Relaxed structures from a DFT study of these cases:
- an O vacancy with added 2 H near the interface of orthorhombic Hf0.5Zr0.5O2(100) on amorphous SiO2
- an O vacancy near the interface of orthorhombic Hf0.5Zr0.5O2(100) on amorphous SiO2

They can include metastable forms and reference structures, such as a clean host or a free molecule. Learned potentials proposed many of the starting structures, and made any amorphous part.

A periodic cell (H2Hf25O173Si37Zr25, charge -2), relaxed in r2SCAN:
262
Lattice="11.3069 0 0 0.0483 11.343 0 0 0 25.8547" pbc="T T T"
O 9.677 7.989 0.013
O 11.185 10.259 0.031
O 6.726 1.054 0.131
O 9.3 1.861 0.247
O 2.872 6.004 0.162
O 4.934 7.642 0.234
O 7.252 8.84 0.25
O 0.341 6.785 0.315
O 4.879 4.123 0.38
O 2.439 10.922 0.383
Zr 9.098 4.119 0.945
Zr 2.402 1.844 0.969
Hf 1.087 4.979 0.972
Hf 3.548 9.311 1.102
Zr 11.283 8.605 1.211
Hf 5.897 2.776 1.346
Zr 4.635 5.83 1.315
Zr 6.825 10.696 1.286
Hf 10.448 0.61 1.444
Hf 8.216 7.398 1.41
O 8.788 10.737 1.726
O 4.239 1.596 1.768
O 10.902 3.674 1.812
O 6.589 6.191 1.845
O 1.853 8.438 1.876
O 7.671 3.317 2.409
O 2.007 3.41 2.426
O 5.306 10.081 2.413
O 0.925 1.087 2.464
O 8.884 5.607 2.573
O 9.896 7.926 2.568
O 6.466 1.025 2.723
O 3.171 5.581 2.655
O 4.146 7.911 2.668
O 11.02 10.239 2.688
O 0.675 6.116 2.922
O 5.266 4.041 2.975
O 7.467 8.674 2.958
O 2.998 10.713 3.024
O 9.764 1.618 3.095
Zr 4.59 0.511 3.64
Zr 0.24 2.854 3.632
Zr 2.411 7.331 3.648
Zr 7.049 5.118 3.662
Zr 9.257 9.696 3.75
Hf 7.926 1.812 4.029
Hf 3.409 4.081 4.029
Hf 10.289 6.3 4.033
Hf 5.638 8.592 3.988
Hf 1.243 10.882 4.003
O 3.467 1.987 4.437
O 10.304 4.234 4.5
O 5.804 6.527 4.45
O 1.22 8.792 4.486
O 8.057 11.098 4.503
O 0.482 1.287 5.042
O 7.27 3.557 5.049
O 5.038 10.341 5.044
O 2.735 5.816 5.12
O 9.548 8.093 5.064
O 1.654 3.562 5.209
O 8.457 5.827 5.219
O 6.152 1.297 5.309
O 3.927 8.083 5.268
O 10.705 10.383 5.272
O 9.141 2.007 5.744
O 4.657 4.249 5.701
O 0.172 6.521 5.707
O 6.938 8.805 5.672
O 2.448 11.077 5.722
Zr 2.278 1.813 6.309
Zr 9.082 4.082 6.324
Zr 4.553 6.349 6.314
Zr 0.055 8.635 6.306
Zr 6.821 10.899 6.321
Hf 10.338 0.632 6.645
Hf 8.102 7.427 6.626
Hf 5.822 2.875 6.681
Hf 1.35 5.137 6.677
Hf 3.622 9.681 6.655
O 6.412 6.215 7.096
O 1.912 8.535 7.118
O 8.667 10.803 7.129
O 4.105 1.719 7.168
O 10.93 3.969 7.15
O 0.815 1.134 7.639
O 9.884 7.944 7.649
O 7.599 3.433 7.711
O 3.126 5.666 7.689
O 5.385 10.226 7.685
O 11.017 10.224 7.84
O 6.472 1.172 7.943
O 1.984 3.397 7.895
O 8.761 5.691 7.855
O 4.261 7.976 7.874
O 0.734 6.248 8.345
O 7.485 8.531 8.329
O 9.726 1.742 8.392
O 5.209 3.946 8.415
O 3.024 10.796 8.398
Zr 2.498 7.413 8.925
Zr 9.189 9.738 8.929
Zr 4.697 0.658 9.025
Zr 0.176 2.889 8.969
Zr 6.92 5.226 8.954
Hf 10.203 6.421 9.225
Hf 1.176 10.836 9.207
Hf 7.891 1.92 9.33
Hf 5.672 8.709 9.33
Hf 3.395 4.008 9.402
O 1.176 8.751 9.631
O 5.666 6.607 9.687
O 10.264 4.348 9.798
O 8.104 11.232 9.804
O 3.475 1.975 9.971
O 0.472 1.199 10.185
O 9.596 8.146 10.244
O 2.718 5.817 10.274
O 5.09 10.463 10.31
O 7.271 3.715 10.413
O 8.406 5.98 10.431
O 10.657 10.369 10.39
O 1.525 3.56 10.523
O 6.146 1.473 10.612
O 3.876 8.218 10.56
O 6.999 8.915 10.946
O 9.091 2.183 11.077
O 4.643 4.302 11.072
O 11.324 6.538 11.054
O 2.108 10.812 11.153
Zr 9.055 4.26 11.523
Zr 4.411 6.431 11.494
Zr 0.19 8.7 11.473
Hf 10.135 0.56 11.709
Zr 2.028 1.564 11.674
Zr 6.79 10.956 11.662
Hf 1.159 5.155 11.937
Hf 8.263 7.577 11.865
Hf 5.91 3.039 12.109
O 6.378 6.388 12.162
O 1.875 8.357 12.347
Hf 3.387 9.684 12.381
O 8.547 11.008 12.422
O 10.829 3.874 12.517
O 3.634 0.699 12.836
O 2.937 5.853 12.844
O 9.921 8.297 12.889
O 8.806 5.837 13.015
O 11.07 10.46 12.997
O 6.194 1.256 13.134
O 1.978 3.304 13.077
Si 0.13 2.413 13.219
O 7.466 3.828 13.233
O 4.618 7.737 13.239
O 5.356 10.299 13.191
H 1.288 1.121 13.432
H 10.043 1.587 13.397
O 4.551 3.346 13.578
Si 6.116 7.239 13.584
O 7.329 8.261 13.571
Si 4.928 0.446 13.78
O 0.732 5.873 13.813
Si 10.372 9.4 14.016
Si 7.833 5.168 14.151
Si 3.11 3.481 14.285
Si 2.219 6.115 14.345
O 2.778 9.869 14.286
O 6.502 6.017 14.634
O 0.109 2.743 14.82
O 0.308 8.796 14.852
O 2.862 4.845 15.131
O 9.22 9.685 15.13
Si 1.884 8.932 15.228
O 2.48 7.418 15.252
O 4.849 0.692 15.404
O 2.887 2.317 15.408
O 8.715 4.994 15.5
O 0.399 0.314 16.011
Si 11.214 1.852 16.12
Si 4.133 1.854 16.309
O 9.526 7.389 16.431
O 9.618 1.755 16.463
O 5.081 3.177 16.527
Si 9.221 8.982 16.6
Si 9.441 5.798 16.71
O 1.773 9.538 16.762
O 10.845 5.058 17.053
Si 0.545 10.516 17.165
O 0.635 2.67 17.327
O 7.529 3.071 17.317
O 7.783 9.164 17.395
O 10.434 9.718 17.414
Si 6.069 3.578 17.736
O 3.69 1.429 17.832
Si 8.794 2.201 17.768
Si 11.141 3.839 18.097
O 6.128 5.154 18.15
O 8.668 5.605 18.11
O 0.778 0.011 18.534
O 8.255 0.9 18.559
O 9.786 3.12 18.675
Si 7.082 8.937 18.863
O 5.591 2.737 19.039
Si 7.363 5.829 18.993
O 5.466 9.071 19.167
Si 4.257 1.862 19.303
O 0.694 4.358 19.34
O 7.319 7.405 19.284
O 1.322 6.921 19.704
Si 8.472 0.091 19.933
O 7.782 10.001 19.864
Si 0.314 10.955 20.007
O 4.675 0.533 20.104
O 0.565 9.378 20.088
O 10.068 11.223 20.222
O 3.315 2.683 20.364
O 7.491 5.099 20.426
Si 1.184 5.454 20.381
O 3.101 8.77 20.434
Si 1.572 8.255 20.591
Si 4.712 8.82 20.603
O 2.643 5.108 20.951
O 1.017 0.446 21.149
O 7.923 0.98 21.148
O 5.097 4.381 21.196
Si 3.589 3.909 21.427
O 5.2 7.465 21.35
Si 4.692 0.186 21.69
Si 6.596 4.651 21.691
O 0.189 5.548 21.661
O 5.115 9.967 21.681
O 1.092 7.956 22.114
O 7.239 3.3 22.275
O 3.277 0.412 22.377
Si 7.236 1.699 22.389
O 5.737 1.11 22.504
Si 1.708 0.658 22.577
O 6.507 5.799 22.832
Si 0.463 6.635 22.842
Si 5.459 7.039 22.898
O 3.402 3.655 23.023
O 1.409 2.143 23.151
O 4.085 6.677 23.647
O 8.079 1.391 23.742
O 10.407 6.787 23.688
O 1.236 10.927 23.682
O 6.152 8.241 23.754
O 1.623 6.206 23.862
Si 2.522 2.856 24.142
Si 2.829 6.95 24.678
O 3.311 1.73 24.968
O 2.663 8.48 25.159
Si 7.92 1.891 25.257
Si 10.189 6.448 25.281
Si 5.861 8.679 25.27
Si 1.135 11.097 25.274
O 1.873 3.592 25.485
O 10.683 4.803 25.523
O 7.435 3.396 25.612
O 5.19 10.104 25.647
O 0.583 1.224 25.783
O 8.634 5.9 25.808

A periodic cell (H2Hf25O173Si37Zr25, charge +3, net moment 1 μB), relaxed in r2SCAN:
262
Lattice="11.3069 0 0 0.0483 11.343 0 0 0 25.8547" pbc="T T T"
O 11.163 10.263 0.021
O 6.709 1.055 0.139
O 2.848 5.987 0.113
O 4.922 7.647 0.216
O 9.287 1.854 0.264
O 0.319 6.752 0.278
O 7.245 8.827 0.256
O 4.859 4.09 0.376
O 2.426 10.899 0.358
Zr 2.418 1.819 0.919
Zr 9.098 4.093 0.901
Hf 1.076 4.943 0.874
Hf 3.533 9.267 1.001
Zr 11.273 8.583 1.145
Zr 4.624 5.82 1.239
Zr 6.813 10.685 1.245
Hf 5.91 2.758 1.322
Hf 10.457 0.591 1.407
Hf 8.217 7.38 1.37
O 8.782 10.72 1.736
O 4.245 1.586 1.773
O 10.902 3.685 1.808
O 6.571 6.184 1.834
O 1.842 8.435 1.858
O 7.678 3.318 2.403
O 2.022 3.406 2.422
O 5.321 10.093 2.414
O 0.921 1.086 2.452
O 9.896 7.922 2.532
O 3.204 5.592 2.631
O 8.88 5.602 2.578
O 6.487 1.023 2.724
O 4.144 7.936 2.666
O 11.034 10.22 2.674
O 0.69 6.136 2.93
O 5.28 4.019 2.99
O 7.474 8.643 2.982
O 3.003 10.738 3.044
O 9.78 1.611 3.097
Zr 4.595 0.511 3.592
Zr 0.256 2.852 3.575
Zr 7.041 5.117 3.607
Zr 2.395 7.328 3.576
Zr 9.247 9.698 3.68
Hf 5.633 8.597 3.95
Hf 7.946 1.815 3.979
Hf 3.42 4.084 3.972
Hf 10.29 6.308 3.979
Hf 1.248 10.887 3.96
O 3.487 1.991 4.464
O 10.327 4.246 4.509
O 5.817 6.534 4.472
O 1.248 8.801 4.507
O 8.076 11.103 4.52
O 0.507 1.29 5.039
O 7.298 3.562 5.045
O 9.566 8.1 5.048
O 2.753 5.821 5.097
O 5.053 10.349 5.055
O 1.664 3.571 5.217
O 8.453 5.844 5.234
O 6.162 1.308 5.313
O 3.958 8.089 5.317
O 10.698 10.393 5.263
O 4.682 4.263 5.704
O 0.17 6.538 5.718
O 6.952 8.826 5.704
O 2.461 11.086 5.742
O 9.161 2.024 5.754
Zr 2.318 1.813 6.245
Zr 4.588 6.334 6.248
Zr 0.059 8.649 6.235
Zr 9.112 4.095 6.251
Zr 6.847 10.905 6.26
Hf 10.368 0.64 6.573
Hf 5.885 2.893 6.613
Hf 1.368 5.156 6.601
Hf 8.12 7.446 6.573
Hf 3.656 9.696 6.621
O 6.431 6.267 7.147
O 1.913 8.574 7.145
O 4.134 1.799 7.219
O 10.939 4.013 7.18
O 8.679 10.848 7.154
O 0.816 1.174 7.63
O 7.644 3.463 7.718
O 3.137 5.681 7.665
O 9.872 7.995 7.652
O 5.412 10.261 7.723
O 11.038 10.243 7.848
O 6.517 1.209 7.946
O 1.993 3.419 7.904
O 8.81 5.712 7.886
O 4.252 8.031 7.988
O 9.769 1.776 8.424
O 5.296 4.013 8.403
O 0.75 6.323 8.352
O 7.496 8.563 8.399
O 3.047 10.865 8.386
Zr 2.44 7.482 8.838
Zr 4.744 0.662 8.941
Zr 0.171 2.93 8.895
Zr 6.988 5.248 8.89
Zr 9.178 9.789 8.874
Hf 1.19 10.954 9.12
Hf 3.48 4.043 9.222
Hf 10.204 6.526 9.185
Hf 7.934 1.93 9.297
Hf 5.696 8.748 9.348
O 1.271 8.888 9.741
O 5.725 6.643 9.773
O 10.522 4.503 9.94
O 8.083 11.241 9.852
O 3.544 2.002 9.968
O 0.571 1.328 10.208
O 2.806 5.836 10.196
O 9.62 8.226 10.275
O 7.38 3.73 10.411
O 5.026 10.503 10.39
O 10.664 10.508 10.402
O 1.679 3.571 10.538
O 8.46 6.015 10.457
O 6.209 1.502 10.623
O 3.974 8.23 10.799
O 4.69 4.302 11.032
O 0.151 6.742 11.048
O 9.281 2.259 11.104
O 6.989 8.956 11.069
O 2.193 11.025 11.055
Zr 4.523 6.329 11.425
Zr 0.092 8.837 11.448
Zr 2.204 1.704 11.536
Zr 9.132 4.3 11.498
Hf 1.27 5.247 11.553
Zr 6.847 11.008 11.682
Hf 10.235 0.597 11.761
Hf 8.204 7.564 11.906
Hf 6.041 3.03 12.052
Hf 3.469 9.867 12.071
O 6.385 6.267 12.277
O 1.919 8.577 12.402
O 8.587 11.242 12.504
H 0.48 1.465 12.569
O 11.043 4.188 12.573
O 2.678 6.029 12.795
O 3.507 0.806 12.894
O 9.839 8.321 12.865
O 8.874 5.784 13.044
O 11.028 10.433 13.038
O 6.129 1.238 13.12
O 7.678 3.676 13.215
O 5.228 10.315 13.167
O 1.993 3.407 13.299
O 4.613 3.325 13.446
O 7.251 8.106 13.694
Si 4.853 0.472 13.795
Si 6.243 6.904 13.811
O 4.621 7.144 13.8
Si 0.445 3.694 13.948
O 2.611 9.794 14.047
Si 10.305 9.357 14.054
Si 8.065 4.953 14.21
Si 3.206 6.427 14.307
Si 3.336 3.576 14.35
O 11.04 2.419 14.568
O 0.71 4.983 14.848
O 6.715 5.694 14.771
O 0.249 8.644 14.782
O 3.462 5.032 15.041
Si 1.793 8.916 15.168
O 9.165 9.624 15.152
O 2.462 7.441 15.26
O 4.715 0.688 15.397
O 2.923 2.493 15.468
O 9.011 4.814 15.506
H 0.44 5.062 15.794
O 0.287 0.229 15.916
Si 11.016 1.723 16.044
Si 4.111 1.862 16.389
O 9.463 7.311 16.421
O 9.471 1.625 16.46
O 5.127 3.124 16.555
Si 9.173 8.913 16.638
O 1.758 9.594 16.642
Si 9.46 5.743 16.797
O 0.535 2.692 17.054
Si 0.492 10.496 17.144
O 10.914 5.102 17.195
O 7.533 3.034 17.396
O 7.76 9.111 17.425
O 10.442 9.616 17.378
Si 8.755 2.105 17.829
Si 6.069 3.526 17.819
O 3.623 1.418 17.865
Si 11.173 3.74 18.108
O 8.631 5.477 18.12
O 6.105 5.099 18.224
O 0.682 0.057 18.463
O 8.261 0.804 18.617
O 9.836 3.004 18.654
Si 7.069 8.861 18.908
O 5.575 2.637 19.069
Si 7.359 5.758 19.063
O 5.454 8.946 19.159
O 0.802 4.155 19.324
O 7.386 7.336 19.299
Si 4.228 1.79 19.358
O 1.258 6.78 19.618
O 0.707 9.325 19.861
O 7.739 9.929 19.912
Si 0.335 10.878 19.959
Si 8.54 11.324 19.99
O 4.625 0.429 20.099
O 10.083 11.025 20.224
Si 1.2 5.332 20.35
O 3.307 2.624 20.409
O 3.112 8.538 20.411
O 7.521 5.023 20.48
Si 1.552 8.127 20.484
Si 4.706 8.677 20.599
O 2.674 5.077 20.926
O 1.049 0.358 21.098
O 8.014 0.915 21.189
O 5.121 4.318 21.194
O 5.274 7.352 21.341
Si 3.608 3.879 21.431
O 0.193 5.424 21.621
Si 4.682 0.069 21.687
Si 6.609 4.567 21.738
O 5.057 9.843 21.671
O 0.957 7.9 21.98
O 7.223 3.202 22.311
O 3.285 0.34 22.4
Si 7.249 1.601 22.4
Si 1.714 0.595 22.538
O 5.768 0.968 22.474
Si 0.411 6.573 22.758
O 6.508 5.7 22.894
Si 5.492 6.965 22.899
O 3.407 3.649 23.029
O 1.425 2.086 23.11
O 4.09 6.664 23.637
O 10.368 6.716 23.632
O 6.19 8.177 23.747
O 1.207 10.888 23.655
O 8.083 1.307 23.767
O 1.593 6.221 23.793
Si 2.52 2.814 24.096
Si 2.804 6.927 24.613
O 3.315 1.708 24.957
O 2.638 8.454 25.136
Si 7.916 1.867 25.245
Si 10.169 6.418 25.224
Si 5.875 8.66 25.233
Si 1.12 11.083 25.236
O 1.86 3.556 25.446
O 10.666 4.764 25.479
O 7.43 3.376 25.602
O 5.198 10.087 25.617
O 0.582 1.21 25.77
O 8.625 5.877 25.803
O 9.665 7.965 25.821

A periodic cell (H2Hf25O173Si37Zr25, charge +2), relaxed in r2SCAN:
262
Lattice="11.3069 0 0 0.0483 11.343 0 0 0 25.8547" pbc="T T T"
O 11.15 10.271 0.022
O 6.696 1.067 0.136
O 2.845 6.001 0.113
O 4.917 7.659 0.23
O 9.275 1.861 0.254
O 0.316 6.768 0.278
O 7.238 8.84 0.259
O 4.855 4.108 0.37
O 2.412 10.91 0.358
Zr 2.4 1.828 0.931
Zr 9.088 4.104 0.902
Hf 1.071 4.96 0.888
Hf 3.526 9.288 1.023
Zr 11.263 8.594 1.155
Zr 6.799 10.698 1.249
Hf 5.892 2.769 1.32
Zr 4.612 5.829 1.251
Hf 10.44 0.602 1.409
Hf 8.206 7.389 1.373
O 8.768 10.731 1.732
O 4.23 1.598 1.773
O 10.892 3.688 1.8
O 6.562 6.193 1.833
O 1.833 8.439 1.853
O 7.661 3.324 2.397
O 2.003 3.409 2.425
O 5.301 10.091 2.403
O 0.905 1.091 2.451
O 9.883 7.929 2.535
O 3.175 5.591 2.625
O 8.868 5.608 2.57
O 6.466 1.028 2.721
O 4.125 7.936 2.677
O 11.017 10.23 2.671
O 0.671 6.14 2.922
O 5.261 4.034 2.981
O 7.46 8.651 2.977
O 2.985 10.74 3.029
O 9.762 1.621 3.09
Zr 4.579 0.515 3.598
Zr 0.236 2.856 3.581
Zr 7.029 5.124 3.611
Zr 2.375 7.329 3.585
Zr 9.232 9.706 3.686
Hf 7.926 1.82 3.982
Hf 3.403 4.086 3.976
Hf 10.273 6.313 3.983
Hf 5.621 8.598 3.956
Hf 1.232 10.892 3.961
O 3.467 1.994 4.453
O 10.304 4.25 4.493
O 5.801 6.533 4.468
O 1.227 8.806 4.492
O 8.058 11.109 4.509
O 0.487 1.293 5.033
O 7.276 3.566 5.038
O 9.548 8.105 5.047
O 5.034 10.349 5.038
O 2.735 5.823 5.097
O 1.653 3.571 5.217
O 8.437 5.849 5.225
O 6.146 1.31 5.309
O 3.955 8.086 5.33
O 10.683 10.397 5.254
O 9.14 2.026 5.743
O 4.665 4.268 5.697
O 0.155 6.538 5.708
O 6.939 8.831 5.692
O 2.446 11.089 5.734
Zr 11.34 8.656 6.239
Zr 2.294 1.814 6.256
Zr 9.091 4.096 6.252
Zr 4.57 6.328 6.261
Zr 6.83 10.907 6.269
Hf 10.348 0.645 6.58
Hf 5.859 2.892 6.62
Hf 1.345 5.152 6.605
Hf 8.101 7.454 6.58
Hf 3.635 9.698 6.625
O 10.929 3.994 7.136
O 6.407 6.277 7.141
O 1.898 8.554 7.107
O 8.665 10.845 7.146
O 4.111 1.798 7.191
O 0.8 1.174 7.627
O 9.86 7.99 7.648
O 7.621 3.462 7.709
O 3.115 5.682 7.679
O 5.382 10.267 7.678
O 11.025 10.251 7.832
O 6.494 1.21 7.945
O 1.967 3.427 7.928
O 8.777 5.721 7.862
O 4.217 8.047 8.028
O 0.718 6.3 8.342
O 9.751 1.768 8.404
O 5.255 4.013 8.398
O 7.483 8.586 8.383
O 3.022 10.866 8.392
Zr 2.386 7.482 8.823
Zr 4.719 0.675 8.944
Zr 0.136 2.939 8.901
Zr 6.978 5.231 8.887
Zr 9.174 9.785 8.886
Hf 1.167 10.954 9.138
Hf 10.172 6.498 9.189
Hf 7.919 1.921 9.311
Hf 3.441 4.065 9.265
Hf 5.692 8.771 9.354
O 1.218 8.88 9.664
O 10.334 4.435 9.791
O 5.749 6.65 9.758
O 8.089 11.248 9.849
O 3.487 2.012 9.969
O 0.568 1.353 10.205
O 2.792 5.901 10.251
O 9.604 8.2 10.269
O 5.134 10.531 10.283
O 7.342 3.73 10.406
O 10.656 10.503 10.385
O 8.4 6.022 10.463
O 6.182 1.519 10.63
O 1.667 3.673 10.616
O 4.066 8.287 10.922
O 4.686 4.3 11.022
O 9.225 2.231 11.082
O 0.086 6.607 11.054
O 7.002 8.947 11.083
O 2.145 10.998 11.11
Zr 4.58 6.364 11.39
Zr 0.103 8.777 11.441
Zr 9.12 4.284 11.457
Zr 2.167 1.712 11.553
Hf 10.18 0.563 11.748
Hf 1.399 5.352 11.733
Zr 6.778 11.004 11.682
Hf 8.206 7.573 11.941
Hf 6.02 3.042 12.075
O 1.787 8.416 12.3
Hf 3.254 9.769 12.27
O 11.022 4.047 12.417
O 6.318 6.316 12.415
O 8.539 11.231 12.496
H 0.419 1.482 12.59
O 3.437 0.887 12.948
O 2.974 6.1 12.885
O 9.872 8.296 12.892
O 8.909 5.769 13.02
O 11.012 10.452 13.025
O 6.063 1.248 13.125
O 5.168 10.333 13.113
O 7.684 3.678 13.22
O 2 3.503 13.33
O 4.628 3.423 13.49
Si 4.788 0.462 13.794
Si 0.412 3.761 13.839
O 7.331 8.111 13.753
Si 6.291 6.944 13.966
Si 10.336 9.372 14.052
Si 8.123 4.945 14.204
O 2.733 9.841 14.228
O 0.691 5.298 14.344
O 4.747 7.258 14.293
Si 3.346 3.622 14.398
Si 3.319 6.483 14.472
O 11.105 2.585 14.671
H 11.313 5.876 14.696
O 0.284 8.719 14.816
O 6.832 5.696 14.851
O 9.181 9.647 15.138
O 3.394 5.038 15.17
Si 1.839 8.974 15.24
O 2.401 7.447 15.327
O 4.706 0.667 15.407
O 2.929 2.491 15.466
O 9.15 4.832 15.453
O 0.314 0.293 15.941
Si 11.084 1.8 16.101
Si 4.106 1.844 16.386
O 9.508 7.332 16.4
O 9.528 1.711 16.486
O 5.146 3.089 16.558
Si 9.175 8.93 16.615
O 1.72 9.611 16.74
Si 9.509 5.758 16.787
O 0.605 2.727 17.137
O 10.941 5.155 17.235
Si 0.461 10.541 17.167
O 7.548 3.035 17.439
O 7.742 9.096 17.384
O 10.396 9.674 17.391
Si 6.069 3.506 17.827
O 3.604 1.428 17.871
Si 8.81 2.156 17.864
O 8.579 5.5 18.041
Si 11.217 3.812 18.13
O 6.072 5.083 18.224
O 0.599 0.117 18.49
O 8.361 0.829 18.638
O 9.871 3.078 18.684
Si 7.067 8.869 18.875
Si 7.338 5.764 19.022
O 5.569 2.622 19.079
O 5.458 8.985 19.164
O 7.354 7.341 19.271
Si 4.204 1.801 19.362
O 0.847 4.208 19.355
O 1.322 6.834 19.646
O 0.732 9.372 19.863
O 7.771 9.928 19.864
Si 0.324 10.914 19.988
Si 8.559 11.325 20.003
O 4.574 0.437 20.112
O 10.084 11.02 20.341
O 3.303 2.653 20.419
O 7.528 5.042 20.446
Si 1.238 5.385 20.372
Si 1.578 8.187 20.509
O 3.133 8.621 20.471
Si 4.733 8.729 20.617
O 2.701 5.115 20.973
O 1.069 0.401 21.102
O 7.954 0.893 21.186
O 5.138 4.321 21.199
O 5.282 7.389 21.348
Si 3.622 3.897 21.449
O 0.205 5.483 21.622
Si 4.677 0.101 21.701
Si 6.631 4.589 21.717
O 5.127 9.89 21.684
O 0.954 7.96 21.997
O 7.269 3.231 22.285
O 3.282 0.314 22.436
Si 7.234 1.631 22.392
O 5.728 1.058 22.47
Si 1.715 0.612 22.553
Si 0.416 6.624 22.766
O 6.527 5.723 22.872
Si 5.501 6.98 22.901
O 3.429 3.658 23.047
O 1.441 2.106 23.12
O 4.102 6.669 23.641
O 10.37 6.746 23.638
O 1.181 10.908 23.657
O 8.059 1.321 23.76
O 1.601 6.257 23.79
O 6.192 8.187 23.759
Si 2.533 2.831 24.113
Si 2.815 6.947 24.618
O 3.318 1.72 24.973
O 2.652 8.474 25.134
Si 7.902 1.879 25.242
Si 10.165 6.432 25.229
Si 5.865 8.671 25.243
Si 1.104 11.095 25.241
O 1.86 3.57 25.456
O 10.662 4.781 25.482
O 7.42 3.389 25.596
O 5.189 10.1 25.616
O 0.568 1.223 25.77
O 8.618 5.888 25.797
O 9.657 7.977 25.827
